Relaxed structures: P63/mmc Cr2AlC(0001) on Fm-3m Al(111)

1 cell of Cr2AlC(0001) on 1 of Al(111), with [1-210] along [10-1]; the film is strained by −0.4% and −0.4% in the plane and +0.1% along its normal. The learned potential PET-MAD placed the film on the substrate, for up to three pairs of terminations. DFT then relaxed up to 6 Å on each side of the interface, with the rest of the substrate held and the rest of the film rigid, and the same atoms of each slab alone.

The interface (8 Al, 2 C and 4 Cr atoms), relaxed in r2SCAN+rVV10:
14
Lattice="2.8127 0 0 -1.4063 2.4359 0 0 0 38.4" pbc="T T F"
Al 1.405 0.803 7.1
Al 0.002 1.62 9.419
Al 0 0 11.715
Al 1.406 0.812 14.012
Al -0.001 1.623 16.31
Al 2.803 0.001 18.645
Cr 1.395 0.813 20.692
C -0.011 1.625 21.76
Cr 2.801 0.001 22.83
Al 1.397 0.811 24.909
Cr 1.399 2.434 26.99
C -0.009 1.621 28.075
Cr 1.398 0.809 29.137
Al 1.393 2.43 31.317

The strained slab of P63/mmc Cr2AlC(0001) alone (2 Al, 2 C and 4 Cr atoms), relaxed in r2SCAN+rVV10:
8
Lattice="2.8127 0 0 -1.4063 2.4359 0 0 0 24" pbc="T T F"
Cr 1.407 0.8 6.72
C 0.001 1.612 7.73
Cr 1.41 2.423 8.822
Al 1.405 0.8 10.911
Cr 1.408 2.421 12.997
C 0.001 1.609 14.082
Cr 1.408 0.796 15.144
Al 1.403 2.417 17.324
